Relaxed structures: I4/mcm TlInSe2(110) on Cmcm CsCuO(110)

3 cells of TlInSe2(110) on 4 of CsCuO(110), with [1-13] along [1-14]; the film is strained by +1.7% and −2.5% in the plane and +0.5% along its normal. The learned potential PET-MAD placed the film on the substrate, for up to three pairs of terminations. DFT then relaxed up to 6 Å on each side of the interface, with the rest of the substrate held and the rest of the film rigid, and the same atoms of each slab alone.

The interface (40 Cs, 40 Cu, 24 In, 40 O, 48 Se and 24 Tl atoms), relaxed in r2SCAN+rVV10:
216
Lattice="9.8321 5.9262 0 -9.8321 5.9262 0 0 0 61.44" pbc="T T F"
Cs -3.685 3.441 6.89
Cs 1.231 3.441 6.89
Cs -3.685 9.367 6.89
Cs 1.231 9.367 6.89
O -6.156 5.013 7.89
O -1.24 5.013 7.89
O 3.676 5.013 7.89
O -1.24 10.939 7.89
Cu -0.011 0.279 8.49
Cu -7.38 6.211 8.49
Cu -4.927 6.205 8.49
Cu -2.464 6.211 8.49
Cu -0.01 6.205 8.49
Cu 2.452 6.211 8.49
Cu 4.906 6.205 8.49
Cu 7.368 6.211 8.49
O 1.218 1.478 9.103
O -3.698 7.404 9.103
O 1.218 7.404 9.103
O 6.134 7.404 9.103
Cs -1.233 3.069 10.171
Cs 3.683 3.069 10.171
Cs -1.233 8.995 10.171
Cs 3.683 8.995 10.171
Cs -8.603 6.312 12.026
Cs -3.687 6.312 12.026
Cs 1.229 6.312 12.026
Cs 6.145 6.312 12.026
O -1.229 2.047 13.002
O -6.145 7.973 13.002
O -1.229 7.973 13.002
O 3.687 7.973 13.002
Cu -4.916 3.206 13.684
Cu -2.458 3.206 13.684
Cu 0 3.206 13.684
Cu 2.458 3.206 13.684
Cu 4.916 3.206 13.684
Cu -2.458 9.132 13.684
Cu 0 9.132 13.684
Cu 2.458 9.132 13.684
O -3.687 4.365 14.365
O 1.229 4.365 14.365
O 6.145 4.365 14.365
O 1.229 10.291 14.365
Cs -6.145 6.025 15.341
Cs -1.229 6.025 15.341
Cs 3.687 6.025 15.341
Cs 8.603 6.025 15.341
Cs -3.687 3.268 17.204
Cs 1.229 3.268 17.204
Cs -3.687 9.195 17.204
Cs 1.229 9.195 17.204
O -6.145 4.929 18.181
O -1.229 4.929 18.181
O 3.687 4.929 18.181
O -1.229 10.855 18.181
Cu 0 0.162 18.862
Cu -7.374 6.088 18.862
Cu -4.916 6.088 18.862
Cu -2.458 6.088 18.862
Cu 0 6.088 18.862
Cu 2.458 6.088 18.862
Cu 4.916 6.088 18.862
Cu 7.374 6.088 18.862
O 1.229 1.321 19.543
O -3.687 7.247 19.543
O 1.229 7.247 19.543
O 6.145 7.247 19.543
Cs -1.229 2.981 20.519
Cs 3.687 2.981 20.519
Cs -1.229 8.908 20.519
Cs 3.687 8.908 20.519
Cs -8.603 6.151 22.383
Cs -3.687 6.151 22.383
Cs 1.229 6.151 22.383
Cs 6.145 6.151 22.383
O -1.229 1.885 23.359
O -6.145 7.811 23.359
O -1.229 7.811 23.359
O 3.687 7.811 23.359
Cu -4.916 3.044 24.04
Cu -2.458 3.044 24.04
Cu 0 3.044 24.04
Cu 2.458 3.044 24.04
Cu 4.916 3.044 24.04
Cu -2.458 8.97 24.04
Cu 0 8.97 24.04
Cu 2.458 8.97 24.04
O -3.687 4.203 24.721
O 1.229 4.203 24.721
O 6.145 4.203 24.721
O 1.229 10.129 24.721
Cs -6.145 5.864 25.698
Cs -1.229 5.864 25.698
Cs 3.687 5.864 25.698
Cs 8.603 5.864 25.698
Cs -3.718 9.267 27.527
Cs -3.668 3.212 27.58
Cs 1.21 9.159 27.642
Cs 1.263 3.2 27.692
O -6.154 4.823 28.582
O -1.2 4.821 28.573
O -1.203 10.912 28.621
O 3.672 4.914 28.655
Cu -4.902 6.052 29.08
Cu -2.444 6.054 29.076
Cu -7.34 6.018 29.249
Cu -0.011 6.03 29.207
Cu 0.037 0.176 29.339
Cu 2.434 6.064 29.315
Cu 4.902 6.076 29.274
Cu 7.386 6.123 29.261
O -3.669 7.284 29.554
O 1.171 7.229 29.94
O 6.128 7.262 29.936
O 1.319 1.28 30.013
Cs -1.491 8.909 30.836
Cs 4.034 2.857 31.026
Cs 3.769 8.821 30.986
Cs -1.465 2.999 31.104
Tl 0.185 6.056 32.05
Tl 6.112 5.837 32.128
Tl -7.619 5.899 32.08
Se -3.791 5.732 32.703
Se 2.962 5.706 32.946
Se 9.185 5.818 32.951
Se 2.826 1.738 34.745
In -4.568 4.293 34.711
In -2.949 7.15 34.719
Se -0.387 7.736 34.718
Se 6.155 7.739 34.682
Se 5.978 3.676 34.771
Se -0.526 3.827 34.774
Se 2.702 9.67 34.758
In 0.236 1.36 34.948
In 2.056 4.212 34.902
In -1.317 10.152 34.933
In 3.606 7.259 34.967
Se -3.745 5.706 36.758
Se 2.811 5.713 36.899
Se 9.343 5.723 36.899
Tl -7.031 5.715 37.618
Tl -0.476 5.715 37.618
Tl 6.079 5.715 37.618
Tl -2.118 2.753 37.669
Tl 4.436 2.753 37.669
Tl 1.159 8.679 37.669
Se 1.16 2.753 38.516
Se -2.117 8.679 38.516
Se 4.438 8.679 38.516
In 0.374 1.254 40.512
In -4.607 4.251 40.511
In 1.947 4.251 40.511
Se -2.034 4.71 40.512
Se 4.521 4.71 40.512
Se -5.477 6.721 40.512
Se 1.078 6.721 40.512
Se 7.633 6.721 40.512
In -2.903 7.18 40.512
In 3.652 7.18 40.512
In -1.33 10.178 40.511
Se 1.244 10.636 40.512
Se 1.161 2.753 42.507
Se -2.116 8.679 42.507
Se 4.438 8.679 42.507
Tl -2.115 2.752 43.354
Tl 4.44 2.752 43.354
Tl -7.034 5.716 43.405
Tl -0.48 5.716 43.405
Tl 6.075 5.716 43.405
Tl 1.163 8.678 43.354
Se -3.756 5.716 44.252
Se 2.799 5.716 44.252
Se 9.354 5.716 44.252
In 0.309 1.288 46.247
Se 2.882 1.747 46.248
Se -0.561 3.758 46.248
Se 5.994 3.758 46.248
In -4.542 4.217 46.248
In 2.013 4.217 46.248
In -2.969 7.215 46.247
In 3.586 7.215 46.247
Se -0.395 7.673 46.248
Se 6.16 7.673 46.248
Se 2.716 9.684 46.248
In -1.264 10.143 46.248
Se -3.755 5.716 48.243
Se 2.8 5.716 48.243
Se 9.354 5.716 48.243
Tl -2.118 2.753 49.141
Tl 4.436 2.753 49.141
Tl -7.031 5.715 49.09
Tl -0.476 5.715 49.09
Tl 6.079 5.715 49.09
Tl 1.159 8.679 49.141
Se 1.161 2.747 50.001
Se -2.117 8.673 50.001
Se 4.438 8.673 50.001
In 0.452 1.221 52.005
In -4.688 4.272 52.007
In 1.867 4.272 52.007
Se -2.081 4.66 51.991
Se 4.473 4.66 51.991
Se -5.432 6.759 51.979
Se 1.123 6.759 51.979
Se 7.678 6.759 51.979
In -2.825 7.147 52.005
In 3.73 7.147 52.005
In -1.411 10.199 52.007
Se 1.196 10.586 51.991
Se 1.155 2.749 53.989
Se -2.122 8.675 53.989
Se 4.433 8.675 53.989
Tl -2.125 2.725 54.489
Tl 4.43 2.725 54.489
Tl 1.153 8.651 54.489

The strained slab of I4/mcm TlInSe2(110) alone (24 In, 48 Se and 24 Tl atoms), relaxed in r2SCAN+rVV10:
96
Lattice="9.8321 5.9262 0 -9.8321 5.9262 0 0 0 35.84" pbc="T T F"
Tl -7.039 5.685 6.81
Tl -0.484 5.685 6.81
Tl 6.071 5.685 6.81
Se -3.759 5.71 7.312
Se 2.796 5.71 7.312
Se 9.351 5.71 7.312
In 0.23 1.307 9.294
Se -0.514 3.794 9.321
Se 6.041 3.794 9.321
In -4.462 4.181 9.294
In 2.093 4.181 9.294
In -3.047 7.233 9.294
In 3.507 7.233 9.294
Se -6.996 7.62 9.309
Se -0.441 7.62 9.309
Se 6.114 7.62 9.309
Se 2.764 9.72 9.321
In -1.185 10.107 9.294
Se -3.753 5.706 11.299
Se 2.802 5.706 11.299
Se 9.357 5.706 11.299
Tl -2.117 2.75 12.21
Tl 4.438 2.75 12.21
Tl -7.029 5.712 12.158
Tl -0.474 5.712 12.158
Tl 6.08 5.712 12.158
Tl 1.161 8.676 12.21
Se 1.162 2.75 13.056
Se -2.116 8.676 13.056
Se 4.439 8.676 13.056
In 0.376 1.25 15.052
In -4.606 4.248 15.052
In 1.949 4.248 15.052
Se -2.032 4.707 15.052
Se 4.523 4.707 15.052
Se -5.475 6.718 15.053
Se 1.079 6.718 15.053
Se 7.634 6.718 15.053
In -2.901 7.177 15.052
In 3.653 7.177 15.052
In -1.329 10.174 15.052
Se 1.245 10.633 15.052
Se 1.163 2.749 17.047
Se -2.115 8.676 17.047
Se 4.44 8.676 17.047
Tl -2.113 2.749 17.894
Tl 4.442 2.749 17.894
Tl -7.033 5.713 17.945
Tl -0.478 5.713 17.945
Tl 6.077 5.713 17.945
Tl 1.164 8.675 17.894
Se -3.754 5.713 18.792
Se 2.8 5.713 18.792
Se 9.355 5.713 18.792
In 0.31 1.285 20.788
Se 2.884 1.744 20.788
Se -0.559 3.755 20.789
Se 5.995 3.755 20.789
In -4.54 4.214 20.788
In 2.015 4.214 20.788
In -2.967 7.211 20.788
In 3.587 7.211 20.788
Se -0.393 7.67 20.788
Se 6.161 7.67 20.788
Se 2.718 9.681 20.789
In -1.263 10.14 20.788
Se -3.754 5.713 22.783
Se 2.801 5.713 22.783
Se 9.356 5.713 22.783
Tl -7.029 5.712 23.63
Tl -0.474 5.712 23.63
Tl 6.08 5.712 23.63
Tl -2.117 2.75 23.681
Tl 4.438 2.75 23.681
Tl 1.161 8.676 23.681
Se 1.162 2.744 24.541
Se -2.115 8.67 24.541
Se 4.44 8.67 24.541
In 0.454 1.218 26.545
In -4.687 4.269 26.547
In 1.868 4.269 26.547
Se -2.08 4.657 26.532
Se 4.475 4.657 26.532
Se -5.43 6.756 26.519
Se 1.125 6.756 26.519
Se 7.679 6.756 26.519
In -2.824 7.144 26.545
In 3.731 7.144 26.545
In -1.409 10.195 26.547
Se 1.198 10.583 26.532
Se 1.157 2.746 28.529
Se -2.121 8.672 28.529
Se 4.434 8.672 28.529
Tl -2.123 2.722 29.03
Tl 4.432 2.722 29.03
Tl 1.154 8.648 29.03
